Relaxed structures from a DFT study of a free-standing 0.64 nm thick (100) film of TiN (Fm-3m); 3 atomic layers, with 5.6 F atoms/nm² adsorbed in an ordered layer on the top face

They can include metastable forms, forms that only their symmetry keeps from distorting, and reference structures, such as a clean host or a free molecule. Many lattices were held, and may come from another functional.

A film (1 F, 6 N and 6 Ti atoms), relaxed in PBEsol:
13
Lattice="2.9943 2.9943 0 -2.9943 2.9943 0 0 0 19.2" pbc="T T F"
N -1.501 4.378 7.358
N 1.494 4.378 7.358
Ti -0.003 2.881 7.522
Ti -0.003 5.875 7.537
N -0.003 2.88 9.533
Ti -1.501 4.377 9.512
Ti 1.494 4.377 9.512
N -0.003 5.874 9.518
Ti -0.003 5.873 11.499
N -1.501 4.376 11.596
N 1.494 4.376 11.596
Ti -0.003 2.878 11.781
F -0.003 2.879 13.575

A film (1 F, 6 N and 6 Ti atoms), relaxed in r2SCAN:
13
Lattice="2.9943 2.9943 0 -2.9943 2.9943 0 0 0 19.2" pbc="T T F"
N -1.424 1.574 7.337
N 1.57 1.574 7.337
Ti 0.073 0.077 7.492
Ti 0.073 3.071 7.516
N 0.073 0.077 9.531
Ti -1.424 1.574 9.514
Ti 1.57 1.574 9.514
N 0.073 3.071 9.52
Ti 0.073 3.071 11.522
N -1.424 1.574 11.616
N 1.57 1.574 11.616
Ti 0.073 0.077 11.842
F 0.073 0.077 13.636
